Relaxed structures: F-43m SiC(110) on Pnma CaSnO3(100)

3 cells of SiC(110) on 1 of CaSnO3(100), with [1-1-2] along [001]; the film is strained by +4.7% and +3.4% in the plane and −1.0% along its normal. The learned potential PET-MAD placed the film on the substrate, for up to three pairs of terminations. DFT then relaxed up to 6 Å on each side of the interface, with the rest of the substrate held and the rest of the film rigid, and the same atoms of each slab alone.

The interface (36 C, 14 Ca, 42 O, 36 Si and 14 Sn atoms), relaxed in r2SCAN+rVV10:
142
Lattice="5.5101 0 0 0 7.8854 0 0 0 50.4" pbc="T T F"
O 3.823 0.141 6.768
O 3.823 3.803 6.767
O 0.665 1.971 7.426
Ca 2.985 5.915 7.403
Sn 5.473 0.09 7.812
Ca 2.873 1.973 7.787
Sn 5.473 3.852 7.811
O 5.249 5.913 7.853
O 1.73 4.329 8.756
O 1.729 7.498 8.757
O 4.532 0.382 9.568
O 4.531 3.558 9.566
O 2.195 1.971 10.278
Ca 0.1 5.914 10.255
Sn 2.762 0.019 10.527
Sn 2.761 3.922 10.527
O 3.309 5.913 10.692
Ca 5.467 1.971 10.922
O 1.115 4.371 11.697
O 1.115 7.458 11.698
O 3.842 0.425 12.251
O 3.842 3.517 12.251
Ca 2.678 5.914 13.086
O 0.57 1.971 13.175
Sn 0 0 13.392
Sn 0 3.943 13.392
O 4.94 5.914 13.61
Ca 2.832 1.971 13.698
O 1.668 4.368 14.533
O 1.668 7.46 14.533
O 4.423 0.425 15.093
O 4.423 3.517 15.093
Ca 0.077 5.914 15.928
O 2.185 1.971 16.016
Sn 2.755 0 16.234
Sn 2.755 3.943 16.234
Ca 5.433 1.971 16.54
O 3.325 5.914 16.451
O 1.087 4.368 17.375
O 1.087 7.46 17.375
O 3.842 0.425 17.934
O 3.842 3.517 17.934
Ca 2.678 5.914 18.769
O 0.57 1.971 18.857
Sn 0 0 19.075
Sn 0 3.943 19.075
O 4.94 5.914 19.293
Ca 2.832 1.971 19.381
O 1.668 4.368 20.216
O 1.668 7.46 20.216
O 4.45 0.398 20.75
O 4.445 3.592 20.804
O 2.238 1.968 21.578
Ca 0.006 5.835 21.671
Sn 2.815 0.067 21.935
Sn 2.723 3.913 21.884
O 3.083 5.933 22.096
Ca 5.474 1.955 22.174
O 1.046 3.835 23.09
O 4.122 0.627 23.444
O 1.419 0.195 23.506
O 3.786 3.592 23.606
O 5.246 5.994 23.993
Ca 2.712 5.935 24.339
Ca 2.525 2.025 24.684
Sn 5.357 4.148 24.776
Sn 5.461 7.757 24.982
O 5.497 2.011 25.526
O 1.736 4.441 25.663
O 3.635 7.316 25.735
C 1.126 7.036 26.933
C 4.891 4.326 26.987
C 3.045 1.762 27.082
Si 4.766 2.419 27.08
Si 1.126 5.078 27.086
Si 2.903 7.812 27.113
Si 3.884 5.079 28.448
C 0.267 1.752 28.503
Si 2.083 2.442 28.487
C 2.091 4.415 28.524
C 3.885 7.018 28.517
Si 0.189 7.702 28.48
C 2.986 1.782 30.05
Si 4.815 2.434 30.028
C 4.828 4.401 29.994
Si 1.143 5.072 30.038
C 1.14 7.029 30.012
Si 2.971 7.701 30.045
Si 3.897 5.067 31.539
Si 0.218 7.7 31.548
C 0.235 1.777 31.554
Si 2.062 2.44 31.557
C 2.069 4.404 31.557
C 3.903 7.029 31.559
C 2.987 1.775 33.079
Si 4.813 2.442 33.079
C 4.824 4.404 33.079
Si 1.14 5.07 33.079
C 1.151 7.032 33.079
Si 2.977 7.699 33.079
C 0.232 1.775 34.602
Si 2.058 2.442 34.602
C 2.069 4.404 34.602
Si 3.895 5.07 34.602
C 3.906 7.032 34.602
Si 0.221 7.699 34.602
C 2.987 1.775 36.125
Si 4.813 2.442 36.126
C 4.824 4.404 36.125
Si 1.14 5.07 36.126
C 1.151 7.032 36.125
Si 2.977 7.699 36.126
C 0.232 1.775 37.648
Si 2.058 2.442 37.649
C 2.069 4.404 37.648
Si 3.895 5.07 37.649
C 3.906 7.032 37.648
Si 0.221 7.699 37.649
C 2.991 1.771 39.172
Si 4.816 2.438 39.172
C 4.828 4.399 39.172
Si 1.143 5.067 39.172
C 1.155 7.028 39.172
Si 2.979 7.695 39.172
C 0.227 1.777 40.694
Si 2.055 2.442 40.675
C 2.064 4.405 40.694
Si 3.892 5.07 40.675
C 3.9 7.034 40.694
Si 0.218 7.699 40.675
C 3.021 1.748 42.252
Si 4.815 2.438 42.267
C 4.858 4.377 42.252
Si 1.141 5.067 42.267
C 1.185 7.005 42.252
Si 2.978 7.695 42.267
Si 1.878 2.572 43.462
Si 3.715 5.201 43.462
Si 0.041 7.829 43.462
C 0.311 1.714 43.649
C 2.148 4.343 43.649
C 3.985 6.971 43.649

The strained slab of F-43m SiC(110) alone (36 C and 36 Si atoms), relaxed in r2SCAN+rVV10:
72
Lattice="5.5101 0 0 0 7.8854 0 0 0 30.24" pbc="T T F"
C 3.05 1.726 6.815
C 4.888 4.354 6.815
C 1.213 6.984 6.815
Si 4.635 2.572 6.995
Si 0.962 5.201 6.996
Si 2.799 7.828 6.995
C 0.257 1.759 8.227
Si 2.053 2.446 8.204
C 2.092 4.386 8.229
Si 3.888 5.075 8.202
C 3.93 7.014 8.227
Si 0.215 7.705 8.203
C 2.969 1.791 9.788
Si 4.796 2.457 9.794
C 4.803 4.42 9.787
Si 1.12 5.086 9.794
C 1.13 7.05 9.787
Si 2.958 7.713 9.794
C 0.224 1.783 11.308
Si 2.051 2.449 11.306
C 2.059 4.411 11.307
Si 3.886 5.077 11.306
C 3.897 7.039 11.308
Si 0.214 7.706 11.306
C 2.975 1.785 12.836
Si 4.801 2.451 12.836
C 4.812 4.414 12.836
Si 1.128 5.08 12.836
C 1.139 7.042 12.836
Si 2.965 7.708 12.836
C 0.221 1.785 14.359
Si 2.046 2.451 14.36
C 2.057 4.414 14.359
Si 3.883 5.08 14.36
C 3.894 7.042 14.359
Si 0.21 7.708 14.36
C 2.975 1.785 15.882
Si 4.801 2.451 15.883
C 4.812 4.414 15.882
Si 1.128 5.08 15.883
C 1.139 7.042 15.882
Si 2.965 7.708 15.883
C 0.221 1.785 17.406
Si 2.046 2.451 17.406
C 2.057 4.414 17.406
Si 3.883 5.08 17.406
C 3.894 7.042 17.406
Si 0.21 7.708 17.406
C 2.979 1.781 18.93
Si 4.804 2.448 18.929
C 4.816 4.41 18.93
Si 1.131 5.077 18.929
C 1.143 7.038 18.93
Si 2.968 7.705 18.929
Si 2.043 2.452 20.432
Si 3.88 5.08 20.432
Si 0.206 7.709 20.432
C 0.215 1.787 20.451
C 2.052 4.415 20.451
C 3.888 7.044 20.451
C 3.009 1.758 22.01
Si 4.803 2.448 22.024
C 4.846 4.387 22.01
Si 1.129 5.077 22.024
C 1.173 7.015 22.01
Si 2.966 7.705 22.024
Si 1.866 2.582 23.22
Si 3.703 5.211 23.22
Si 0.029 7.839 23.22
C 0.299 1.724 23.406
C 2.136 4.353 23.406
C 3.973 6.981 23.406
